Relaxed structures from a DFT study of W on Ru's site at the prismatic ⟨a⟩ edge dislocation in Ru (P63/mmc)

They can include metastable forms and reference structures, such as a clean host or a free molecule. Learned potentials proposed many of the starting structures, and made any amorphous part.

The defect in the dipole's cell (Ru647W), relaxed in PBEsol with the first 426 atoms held:
648
Lattice="36.5623 0 0 1.2785 27.9945 0 0 0 8.4954" pbc="T T T"
Ru 13.59 1.647 0.001
Ru 35.95 1.571 0.001
Ru 2.203 1.706 0.001
Ru 5.069 1.844 0.001
Ru 10.767 1.772 0.001
Ru 7.897 1.909 0.001
Ru 34.426 3.784 0.001
Ru 0.657 3.914 0.001
Ru 15.121 3.865 0.001
Ru 12.313 3.998 0.001
Ru 3.474 4.056 0.001
Ru 9.509 4.143 0.001
Ru 6.395 4.243 0.001
Ru 32.933 6.026 0.001
Ru 16.627 6.112 0.001
Ru 35.669 6.143 0.001
Ru 13.882 6.231 0.001
Ru 1.887 6.271 0.001
Ru 4.671 6.44 0
Ru 8.126 6.424 0.002
Ru 11.076 6.373 0.001
Ru 28.802 8.229 0.001
Ru 20.774 8.295 0.001
Ru 31.477 8.304 0.001
Ru 18.115 8.397 0.001
Ru 34.137 8.417 0.001
Ru 15.479 8.521 0.001
Ru 36.764 8.554 0.001
Ru 2.775 8.739 0.001
Ru 12.884 8.674 0.001
Ru 5.314 8.927 0
Ru 10.343 8.872 0.001
Ru 7.816 8.973 0
Ru 24.787 10.545 0.002
Ru 27.44 10.544 0.001
Ru 22.142 10.601 0.001
Ru 30.089 10.6 0.002
Ru 19.509 10.702 0.001
Ru 32.725 10.705 0.001
Ru 16.89 10.828 0.001
Ru 35.343 10.842 0.001
Ru 1.378 11.002 0.001
Ru 14.286 10.968 0.001
Ru 11.699 11.111 0
Ru 3.963 11.15 0
Ru 9.12 11.232 0
Ru 6.54 11.268 0
Ru 23.478 12.915 0.002
Ru 26.106 12.871 0.002
Ru 28.738 12.902 0.002
Ru 20.863 13.015 0.002
Ru 31.356 13.002 0.001
Ru 18.256 13.143 0.001
Ru 33.964 13.14 0.001
Ru 15.657 13.281 0.001
Ru 36.562 13.297 0.001
Ru 2.6 13.446 0.001
Ru 13.059 13.422 0.001
Ru 10.453 13.534 0
Ru 5.211 13.555 0
Ru 7.834 13.588 0
Ru 24.801 15.219 0.002
Ru 27.408 15.195 0.002
Ru 22.201 15.318 0.001
Ru 30.01 15.296 0.002
Ru 32.605 15.429 0.001
Ru 19.609 15.453 0.001
Ru 17.01 15.596 0.001
Ru 35.2 15.591 0.001
Ru 1.245 15.732 0.001
Ru 14.404 15.726 0.001
Ru 3.868 15.844 0.001
Ru 11.784 15.834 0.001
Ru 6.508 15.903 0
Ru 9.151 15.898 0
Ru 18.384 17.911 0.001
Ru 33.817 17.89 0.001
Ru 15.769 18.034 0.001
Ru 36.43 18.025 0.001
Ru 2.503 18.141 0.001
Ru 13.133 18.141 0.001
Ru 5.159 18.216 0.001
Ru 7.822 18.243 0
Ru 10.483 18.217 0.001
Ru 34.992 20.304 0.001
Ru 1.092 20.422 0.001
Ru 14.523 20.439 0.001
Ru 3.776 20.514 0.001
Ru 11.845 20.524 0.001
Ru 6.469 20.566 0.001
Ru 9.158 20.57 0.001
Ru 36.162 22.677 0.001
Ru 2.343 22.786 0.001
Ru 13.249 22.813 0.001
Ru 5.077 22.868 0.001
Ru 7.804 22.904 0.001
Ru 10.526 22.884 0.001
Ru 37.432 25.022 0.001
Ru 3.651 25.136 0.001
Ru 14.694 25.067 0.001
Ru 6.417 25.216 0.001
Ru 9.171 25.229 0.001
Ru 11.925 25.176 0.001
Ru 2.173 27.36 0.001
Ru 13.38 27.418 0.001
Ru 4.981 27.483 0.001
Ru 10.567 27.534 0.001
Ru 7.786 27.562 0.001
Ru 0.827 0.902 2.125
Ru 3.659 1.037 2.125
Ru 12.157 0.965 2.125
Ru 6.496 1.134 2.125
Ru 9.307 1.102 2.125
Ru 35.86 3.106 2.125
Ru 2.108 3.243 2.125
Ru 13.678 3.187 2.125
Ru 10.872 3.315 2.124
Ru 4.968 3.399 2.125
Ru 7.934 3.515 2.124
Ru 34.339 5.323 2.125
Ru 0.541 5.446 2.125
Ru 15.217 5.404 2.125
Ru 12.43 5.527 2.125
Ru 3.346 5.568 2.125
Ru 6.318 5.638 2.125
Ru 9.603 5.611 2.124
Ru 30.161 7.484 2.125
Ru 19.414 7.556 2.125
Ru 32.845 7.577 2.125
Ru 16.748 7.666 2.125
Ru 35.508 7.695 2.125
Ru 1.57 7.84 2.125
Ru 14.112 7.795 2.125
Ru 4.108 8.04 2.125
Ru 6.596 8.019 2.122
Ru 11.534 7.96 2.124
Ru 9.025 8.075 2.125
Ru 23.453 9.779 2.125
Ru 26.115 9.755 2.125
Ru 28.778 9.782 2.125
Ru 20.803 9.855 2.125
Ru 31.433 9.858 2.125
Ru 18.169 9.961 2.125
Ru 34.069 9.974 2.125
Ru 15.552 10.085 2.125
Ru 36.681 10.11 2.125
Ru 12.957 10.219 2.124
Ru 2.706 10.267 2.124
Ru 5.28 10.43 2.124
Ru 10.38 10.374 2.124
Ru 7.823 10.495 2.124
Ru 24.786 12.099 2.125
Ru 27.429 12.095 2.126
Ru 22.152 12.162 2.125
Ru 30.068 12.155 2.125
Ru 19.533 12.269 2.125
Ru 32.691 12.267 2.125
Ru 16.926 12.399 2.125
Ru 35.298 12.409 2.125
Ru 14.328 12.541 2.125
Ru 1.331 12.571 2.125
Ru 3.927 12.704 2.124
Ru 11.735 12.678 2.124
Ru 6.529 12.803 2.124
Ru 9.135 12.777 2.124
Ru 26.103 14.41 2.126
Ru 28.726 14.444 2.126
Ru 23.483 14.462 2.125
Ru 20.877 14.573 2.125
Ru 31.336 14.554 2.125
Ru 18.28 14.714 2.125
Ru 33.936 14.703 2.125
Ru 15.679 14.852 2.125
Ru 36.534 14.86 2.125
Ru 2.579 14.997 2.124
Ru 13.073 14.981 2.124
Ru 5.198 15.096 2.124
Ru 7.83 15.126 2.124
Ru 10.457 15.081 2.124
Ru 19.65 17.027 2.125
Ru 32.559 16.998 2.125
Ru 17.046 17.167 2.125
Ru 35.156 17.157 2.125
Ru 1.212 17.295 2.125
Ru 14.427 17.294 2.125
Ru 3.847 17.399 2.124
Ru 11.796 17.395 2.124
Ru 6.497 17.454 2.124
Ru 9.149 17.451 2.124
Ru 15.822 19.598 2.125
Ru 36.362 19.583 2.125
Ru 2.46 19.695 2.125
Ru 13.163 19.7 2.124
Ru 5.136 19.769 2.124
Ru 7.815 19.795 2.124
Ru 10.493 19.772 2.124
Ru 1.005 21.973 2.125
Ru 14.585 21.995 2.125
Ru 3.73 22.066 2.125
Ru 6.45 22.121 2.124
Ru 9.16 22.127 2.124
Ru 11.872 22.081 2.124
Ru 2.289 24.333 2.125
Ru 5.052 24.422 2.124
Ru 10.537 24.442 2.125
Ru 13.284 24.367 2.125
Ru 7.796 24.463 2.124
Ru 14.748 26.611 2.125
Ru 37.363 26.559 2.125
Ru 3.606 26.682 2.125
Ru 11.949 26.733 2.125
Ru 6.4 26.777 2.125
Ru 9.174 26.795 2.124
Ru 13.59 1.647 4.249
Ru 35.95 1.571 4.249
Ru 2.203 1.706 4.249
Ru 5.069 1.844 4.248
Ru 10.767 1.772 4.249
Ru 7.897 1.909 4.248
Ru 34.426 3.784 4.249
Ru 0.657 3.914 4.249
Ru 15.121 3.864 4.249
Ru 12.313 3.998 4.249
Ru 3.474 4.056 4.248
Ru 9.509 4.143 4.249
Ru 6.395 4.243 4.249
Ru 32.933 6.026 4.249
Ru 16.627 6.112 4.249
Ru 35.669 6.143 4.249
Ru 13.882 6.231 4.248
Ru 1.887 6.271 4.248
Ru 4.671 6.439 4.248
Ru 8.126 6.424 4.25
Ru 11.076 6.373 4.249
Ru 28.802 8.229 4.249
Ru 20.774 8.295 4.249
Ru 31.477 8.304 4.249
Ru 18.115 8.397 4.249
Ru 34.137 8.417 4.249
Ru 15.479 8.521 4.249
Ru 36.764 8.554 4.249
Ru 2.775 8.739 4.248
Ru 12.884 8.674 4.248
Ru 5.314 8.927 4.248
Ru 10.343 8.872 4.249
Ru 7.816 8.973 4.247
Ru 24.787 10.545 4.249
Ru 27.44 10.544 4.249
Ru 22.142 10.601 4.249
Ru 30.089 10.6 4.249
Ru 19.509 10.702 4.249
Ru 32.725 10.705 4.249
Ru 16.89 10.828 4.249
Ru 35.343 10.842 4.249
Ru 1.378 11.002 4.248
Ru 14.286 10.968 4.249
Ru 11.699 11.111 4.248
Ru 3.963 11.15 4.248
Ru 9.12 11.232 4.248
Ru 6.54 11.268 4.248
Ru 23.478 12.915 4.249
Ru 26.106 12.871 4.249
Ru 28.738 12.902 4.249
Ru 20.863 13.015 4.249
Ru 31.356 13.002 4.249
Ru 18.256 13.143 4.249
Ru 33.964 13.14 4.249
Ru 15.657 13.281 4.249
Ru 36.562 13.297 4.249
Ru 2.6 13.446 4.248
Ru 13.059 13.422 4.248
Ru 10.453 13.534 4.248
Ru 5.211 13.555 4.248
Ru 7.834 13.588 4.248
Ru 24.801 15.219 4.25
Ru 27.408 15.195 4.249
Ru 22.201 15.318 4.249
Ru 30.01 15.296 4.249
Ru 32.605 15.429 4.249
Ru 19.609 15.453 4.249
Ru 17.01 15.596 4.249
Ru 35.2 15.591 4.249
Ru 1.245 15.732 4.248
Ru 14.404 15.726 4.248
Ru 3.868 15.844 4.248
Ru 11.784 15.834 4.248
Ru 6.508 15.903 4.248
Ru 9.151 15.898 4.248
Ru 18.384 17.911 4.249
Ru 33.817 17.89 4.249
Ru 15.769 18.034 4.249
Ru 36.43 18.025 4.249
Ru 2.503 18.141 4.248
Ru 13.133 18.141 4.248
Ru 5.159 18.216 4.248
Ru 7.822 18.243 4.248
Ru 10.483 18.217 4.248
Ru 34.992 20.304 4.249
Ru 1.092 20.422 4.249
Ru 14.523 20.439 4.248
Ru 3.776 20.514 4.248
Ru 11.845 20.524 4.248
Ru 6.469 20.566 4.248
Ru 9.158 20.57 4.248
Ru 36.162 22.677 4.249
Ru 2.343 22.786 4.249
Ru 13.249 22.813 4.248
Ru 5.077 22.868 4.248
Ru 7.804 22.904 4.248
Ru 10.526 22.884 4.248
Ru 37.432 25.022 4.249
Ru 3.651 25.136 4.249
Ru 14.694 25.067 4.249
Ru 6.417 25.216 4.248
Ru 9.171 25.229 4.248
Ru 11.925 25.176 4.248
Ru 2.173 27.36 4.249
Ru 13.38 27.418 4.249
Ru 4.981 27.483 4.249
Ru 10.567 27.534 4.248
Ru 7.786 27.562 4.248
Ru 0.827 0.902 6.372
Ru 3.659 1.037 6.372
Ru 12.157 0.965 6.373
Ru 6.496 1.134 6.372
Ru 9.307 1.102 6.372
Ru 35.86 3.106 6.372
Ru 2.108 3.243 6.372
Ru 13.678 3.187 6.373
Ru 10.872 3.315 6.372
Ru 4.968 3.399 6.372
Ru 7.934 3.515 6.372
Ru 34.339 5.323 6.372
Ru 0.541 5.446 6.372
Ru 15.217 5.404 6.373
Ru 12.43 5.527 6.373
Ru 3.346 5.568 6.373
Ru 6.318 5.638 6.373
Ru 9.602 5.611 6.372
Ru 30.161 7.484 6.373
Ru 19.414 7.556 6.373
Ru 32.845 7.577 6.372
Ru 16.748 7.666 6.373
Ru 35.508 7.695 6.373
Ru 1.57 7.84 6.373
Ru 14.112 7.795 6.372
Ru 4.108 8.04 6.372
Ru 6.596 8.019 6.37
Ru 11.534 7.96 6.372
Ru 9.025 8.075 6.372
Ru 23.453 9.779 6.373
Ru 26.115 9.755 6.373
Ru 28.778 9.782 6.373
Ru 20.803 9.855 6.373
Ru 31.433 9.858 6.373
Ru 18.169 9.961 6.373
Ru 34.069 9.974 6.373
Ru 15.552 10.085 6.372
Ru 36.681 10.11 6.372
Ru 12.957 10.219 6.372
Ru 2.706 10.267 6.372
Ru 5.28 10.43 6.371
Ru 10.38 10.374 6.372
Ru 7.823 10.495 6.371
Ru 24.786 12.099 6.373
Ru 27.429 12.095 6.373
Ru 22.152 12.162 6.373
Ru 30.068 12.155 6.373
Ru 19.533 12.269 6.373
Ru 32.691 12.267 6.373
Ru 16.926 12.399 6.372
Ru 35.298 12.409 6.372
Ru 14.328 12.541 6.372
Ru 1.331 12.571 6.372
Ru 3.927 12.704 6.372
Ru 11.735 12.678 6.372
Ru 6.529 12.803 6.371
Ru 9.135 12.777 6.371
Ru 26.103 14.41 6.373
Ru 28.726 14.444 6.373
Ru 23.483 14.462 6.373
Ru 20.877 14.573 6.373
Ru 31.336 14.554 6.373
Ru 18.28 14.714 6.372
Ru 33.936 14.703 6.373
Ru 15.679 14.852 6.372
Ru 36.534 14.86 6.372
Ru 2.579 14.997 6.372
Ru 13.073 14.981 6.372
Ru 5.198 15.096 6.371
Ru 7.83 15.126 6.372
Ru 10.457 15.081 6.371
Ru 19.65 17.027 6.373
Ru 32.559 16.998 6.373
Ru 17.046 17.167 6.372
Ru 35.156 17.157 6.373
Ru 1.212 17.295 6.372
Ru 14.427 17.294 6.372
Ru 3.847 17.399 6.372
Ru 11.796 17.395 6.372
Ru 6.497 17.454 6.372
Ru 9.149 17.451 6.372
Ru 15.822 19.598 6.372
Ru 36.362 19.583 6.372
Ru 2.46 19.695 6.372
Ru 13.163 19.7 6.372
Ru 5.136 19.769 6.372
Ru 7.815 19.795 6.372
Ru 10.493 19.772 6.372
Ru 1.005 21.973 6.372
Ru 14.585 21.995 6.372
Ru 3.73 22.066 6.372
Ru 6.45 22.121 6.372
Ru 9.16 22.127 6.372
Ru 11.872 22.081 6.372
Ru 2.289 24.333 6.372
Ru 5.052 24.422 6.372
Ru 10.537 24.442 6.372
Ru 13.284 24.367 6.372
Ru 7.796 24.463 6.372
Ru 14.748 26.611 6.372
Ru 37.363 26.559 6.372
Ru 3.606 26.682 6.372
Ru 11.949 26.733 6.372
Ru 6.4 26.777 6.372
Ru 9.174 26.795 6.372
Ru 24.766 1.187 0.002
Ru 27.541 1.213 0.001
Ru 21.994 1.252 0.001
Ru 30.335 1.318 0.002
Ru 19.189 1.385 0.002
Ru 33.142 1.443 0.001
Ru 16.394 1.512 0.001
Ru 23.402 3.548 0.002
Ru 26.142 3.528 0.002
Ru 20.654 3.626 0.001
Ru 28.889 3.575 0.001
Ru 17.89 3.741 0.001
Ru 31.652 3.667 0.001
Ru 22.067 5.912 0.001
Ru 24.778 5.866 0.002
Ru 27.487 5.874 0.001
Ru 30.206 5.931 0.001
Ru 19.355 5.998 0.002
Ru 23.445 8.222 0.001
Ru 26.122 8.201 0.001
Ru 26.111 17.498 0.002
Ru 23.555 17.622 0.001
Ru 28.653 17.575 0.002
Ru 31.23 17.735 0.002
Ru 20.978 17.774 0.002
Ru 24.906 19.926 0.001
Ru 22.395 20.033 0
Ru 27.324 19.972 0.005
Ru 29.825 19.958 0
Ru 19.82 20.2 0.001
Ru 32.366 20.163 0.001
Ru 17.186 20.328 0.001
Ru 24.278 22.365 0
Ru 30.632 22.429 0.001
Ru 21.487 22.465 0.001
Ru 18.708 22.59 0.001
Ru 33.418 22.554 0.002
Ru 15.977 22.707 0.001
Ru 29.001 24.608 0.002
Ru 23.039 24.682 0.003
Ru 20.25 24.808 0.001
Ru 31.85 24.759 0.002
Ru 17.46 24.947 0
Ru 34.65 24.898 0.001
Ru 21.772 27.03 0.001
Ru 30.295 26.961 -0.001
Ru 33.122 27.102 0.001
Ru 18.975 27.158 0.001
Ru 35.927 27.231 0.001
Ru 16.174 27.293 0.001
Ru 26.147 0.433 2.125
Ru 23.383 0.454 2.126
Ru 28.962 0.514 2.125
Ru 20.558 0.576 2.125
Ru 31.771 0.642 2.125
Ru 17.76 0.705 2.125
Ru 14.957 0.84 2.125
Ru 34.581 0.773 2.125
Ru 22.012 2.816 2.125
Ru 24.769 2.759 2.125
Ru 27.527 2.779 2.125
Ru 19.244 2.928 2.125
Ru 30.29 2.864 2.125
Ru 33.072 2.98 2.125
Ru 16.471 3.051 2.125
Ru 23.413 5.11 2.125
Ru 26.135 5.09 2.125
Ru 28.859 5.126 2.125
Ru 20.692 5.178 2.125
Ru 31.596 5.213 2.125
Ru 17.957 5.288 2.125
Ru 24.78 7.424 2.125
Ru 27.47 7.43 2.125
Ru 22.093 7.47 2.125
Ru 27.394 16.731 2.126
Ru 24.814 16.763 2.125
Ru 22.237 16.884 2.125
Ru 29.97 16.853 2.126
Ru 26.113 19.029 2.126
Ru 23.589 19.124 2.125
Ru 28.615 19.078 2.126
Ru 21.051 19.324 2.125
Ru 31.155 19.271 2.125
Ru 33.733 19.446 2.125
Ru 18.456 19.473 2.125
Ru 29.363 21.534 2.126
Ru 22.812 21.601 2.125
Ru 25.807 21.592 2.119
Ru 32.083 21.732 2.125
Ru 20.038 21.764 2.125
Ru 17.303 21.881 2.125
Ru 34.844 21.854 2.125
Ru 27.622 23.722 2.125
Ru 24.382 23.835 2.125
Ru 30.475 23.948 2.126
Ru 21.615 23.998 2.125
Ru 18.804 24.13 2.125
Ru 33.303 24.087 2.125
Ru 36.078 24.216 2.125
Ru 16.046 24.255 2.125
W 26.048 26.038 2.126
Ru 28.899 26.141 2.125
Ru 23.153 26.211 2.125
Ru 20.337 26.349 2.125
Ru 31.755 26.296 2.125
Ru 34.556 26.432 2.125
Ru 17.541 26.486 2.125
Ru 24.766 1.187 4.249
Ru 27.541 1.213 4.25
Ru 21.994 1.252 4.249
Ru 30.335 1.318 4.248
Ru 19.189 1.385 4.248
Ru 33.142 1.443 4.249
Ru 16.394 1.512 4.249
Ru 23.402 3.548 4.249
Ru 26.142 3.528 4.249
Ru 20.654 3.626 4.25
Ru 28.889 3.575 4.25
Ru 17.89 3.741 4.249
Ru 31.652 3.667 4.249
Ru 22.067 5.912 4.25
Ru 24.778 5.866 4.249
Ru 27.487 5.874 4.25
Ru 30.205 5.931 4.249
Ru 19.355 5.998 4.249
Ru 23.445 8.223 4.249
Ru 26.122 8.201 4.249
Ru 26.111 17.498 4.249
Ru 23.555 17.621 4.249
Ru 28.653 17.575 4.25
Ru 31.23 17.734 4.249
Ru 20.977 17.774 4.249
Ru 24.906 19.927 4.249
Ru 27.325 19.972 4.248
Ru 29.826 19.958 4.25
Ru 19.82 20.2 4.25
Ru 32.366 20.164 4.249
Ru 17.187 20.328 4.249
Ru 30.632 22.429 4.249
Ru 21.488 22.465 4.248
Ru 18.708 22.59 4.249
Ru 33.418 22.554 4.249
Ru 15.977 22.707 4.249
Ru 29.001 24.608 4.248
Ru 23.039 24.682 4.248
Ru 20.25 24.808 4.248
Ru 31.85 24.759 4.248
Ru 17.461 24.947 4.249
Ru 34.65 24.898 4.249
Ru 21.773 27.03 4.249
Ru 33.122 27.102 4.249
Ru 18.975 27.158 4.249
Ru 35.926 27.231 4.249
Ru 16.174 27.293 4.249
Ru 22.395 20.032 4.251
Ru 27.736 22.308 4.253
Ru 24.28 22.365 4.251
Ru 26.032 24.406 4.263
Ru 27.45 26.843 4.252
Ru 24.633 26.87 4.254
Ru 30.295 26.961 4.251
Ru 26.142 0.429 6.373
Ru 23.387 0.452 6.373
Ru 28.965 0.514 6.373
Ru 20.555 0.576 6.373
Ru 31.767 0.642 6.373
Ru 17.763 0.705 6.373
Ru 14.956 0.84 6.372
Ru 34.582 0.773 6.373
Ru 22.016 2.813 6.373
Ru 24.769 2.76 6.373
Ru 27.523 2.777 6.373
Ru 19.246 2.927 6.373
Ru 30.288 2.862 6.373
Ru 33.072 2.98 6.373
Ru 16.471 3.051 6.373
Ru 23.414 5.108 6.373
Ru 26.134 5.088 6.373
Ru 28.86 5.128 6.373
Ru 20.691 5.18 6.373
Ru 31.595 5.214 6.373
Ru 17.958 5.288 6.373
Ru 24.78 7.425 6.373
Ru 27.469 7.43 6.373
Ru 22.093 7.471 6.373
Ru 27.394 16.731 6.373
Ru 24.815 16.764 6.373
Ru 22.237 16.884 6.373
Ru 29.97 16.853 6.373
Ru 26.115 19.03 6.373
Ru 23.59 19.125 6.372
Ru 28.615 19.08 6.373
Ru 21.049 19.321 6.373
Ru 31.157 19.269 6.373
Ru 33.734 19.446 6.373
Ru 18.455 19.473 6.373
Ru 29.361 21.54 6.374
Ru 22.819 21.609 6.372
Ru 25.797 21.595 6.375
Ru 32.08 21.734 6.373
Ru 20.04 21.765 6.373
Ru 17.303 21.881 6.372
Ru 34.844 21.854 6.373
Ru 27.631 23.73 6.373
Ru 24.376 23.844 6.372
Ru 30.478 23.95 6.373
Ru 21.614 23.997 6.372
Ru 18.806 24.131 6.372
Ru 33.301 24.087 6.373
Ru 36.079 24.216 6.373
Ru 16.045 24.254 6.372
Ru 26.052 26.044 6.373
Ru 28.886 26.14 6.373
Ru 23.156 26.211 6.373
Ru 20.339 26.348 6.372
Ru 31.755 26.294 6.373
Ru 34.558 26.433 6.373
Ru 17.539 26.486 6.372
Ru 27.737 22.309 8.492
Ru 26.031 24.406 8.485
Ru 27.45 26.843 8.493
Ru 24.633 26.87 8.492
